Relaxed structures from a DFT study of these cases:
- bulk tetragonal (P4mm) BaTiO3; stress-free
- bulk cubic perovskite SrRuO3; stress-free
- a shorted capacitor of tetragonal (P4mm) BaTiO3 (001) between SrO-ended SrRuO3(001) electrodes; 17 cation planes thick, ending in TiO2, cubic perovskite SrRuO3 strained to fit the film, abrupt single-domain model

They can include metastable forms, forms that only their symmetry keeps from distorting, and reference structures, such as a clean host or a free molecule. Many lattices were held, and may come from another functional. Learned potentials proposed many of the starting structures, and made any amorphous part.

A periodic stack of film and electrode (1 Al, 8 Ba, 36 O, 3 Ru, 4 Sr and 8 Ti atoms), relaxed in r2SCAN+rVV10 with its third lattice vector free:
60
Lattice="3.9652 0 0 0 3.9652 0 0 0 47.7323" pbc="T T T"
O 1.983 0 1.927
O 0 1.983 1.927
Ti 1.983 1.983 2.066
O 1.983 1.983 3.905
Ba 0 0 4.033
O 1.983 0 5.989
O 0 1.983 5.989
Ti 1.983 1.983 6.131
O 1.983 1.983 7.967
Ba 0 0 8.094
O 1.983 0 10.052
O 0 1.983 10.052
Ti 1.983 1.983 10.194
O 1.983 1.983 12.031
Ba 0 0 12.156
O 1.983 0 14.114
O 0 1.983 14.114
Ti 1.983 1.983 14.256
O 1.983 1.983 16.092
Ba 0 0 16.216
O 1.983 0 18.173
O 0 1.983 18.173
Ti 1.983 1.983 18.315
O 1.983 1.983 20.151
Ba 0 0 20.275
O 1.983 0 22.23
O 0 1.983 22.23
Ti 1.983 1.983 22.371
O 1.983 1.983 24.209
Ba 0 0 24.331
O 1.983 0 26.277
O 0 1.983 26.277
Ti 1.983 1.983 26.426
O 1.983 1.983 28.274
Ba 0 0 28.381
Al 1.983 1.983 30.23
O 1.983 0 30.295
O 0 1.983 30.295
Sr 0 0 31.948
O 1.983 1.983 32.148
Ru 1.983 1.983 34.021
O 1.983 0 34.104
O 0 1.983 34.104
Sr 0 0 35.929
O 1.983 1.983 35.981
O 1.983 0 37.895
O 0 1.983 37.895
Ru 1.983 1.983 37.891
Sr 0 0 39.838
O 1.983 1.983 39.807
O 1.983 0 41.732
O 0 1.983 41.732
Ru 1.983 1.983 41.783
O 1.983 1.983 43.69
Sr 0 0 43.802
O 1.983 0 45.583
O 0 1.983 45.583
Ti 1.983 1.983 45.726
O 1.983 1.983 47.581
Ba 0 0 47.715

A periodic stack of film and electrode (1 Al, 8 Ba, 36 O, 3 Ru, 4 Sr and 8 Ti atoms), relaxed in r2SCAN+rVV10 with its third lattice vector free:
60
Lattice="3.9652 0 0 0 3.9652 0 0 0 47.7548" pbc="T T T"
Ti 1.983 1.983 1.825
O 1.983 0 1.976
O 0 1.983 1.976
Ba 0 0 3.926
O 1.983 1.983 4.051
Ti 1.983 1.983 5.888
O 1.983 0 6.032
O 0 1.983 6.032
Ba 0 0 7.991
O 1.983 1.983 8.119
Ti 1.983 1.983 9.955
O 1.983 0 10.099
O 0 1.983 10.099
Ba 0 0 12.058
O 1.983 1.983 12.187
Ti 1.983 1.983 14.022
O 1.983 0 14.166
O 0 1.983 14.166
Ba 0 0 16.124
O 1.983 1.983 16.254
Ti 1.983 1.983 18.088
O 1.983 0 18.232
O 0 1.983 18.232
Ba 0 0 20.19
O 1.983 1.983 20.319
Ti 1.983 1.983 22.154
O 1.983 0 22.297
O 0 1.983 22.297
Ba 0 0 24.251
O 1.983 1.983 24.382
Ti 1.983 1.983 26.22
O 1.983 0 26.359
O 0 1.983 26.359
Ba 0 0 28.3
O 1.983 1.983 28.438
Ti 1.983 1.983 30.29
O 1.983 0 30.434
O 0 1.983 30.434
Sr 0 0 32.21
O 1.983 1.983 32.325
Ru 1.983 1.983 34.229
O 1.983 0 34.28
O 0 1.983 34.28
Sr 0 0 36.17
O 1.983 1.983 36.201
O 1.983 0 38.109
O 0 1.983 38.109
Ru 1.983 1.983 38.115
O 1.983 1.983 40.024
Sr 0 0 40.073
O 1.983 0 41.901
O 0 1.983 41.901
Ru 1.983 1.983 41.986
O 1.983 1.983 43.858
Sr 0 0 44.056
O 1.983 0 45.71
O 0 1.983 45.71
Al 1.983 1.983 45.773
Ba 0 0 47.624
O 1.983 1.983 47.733
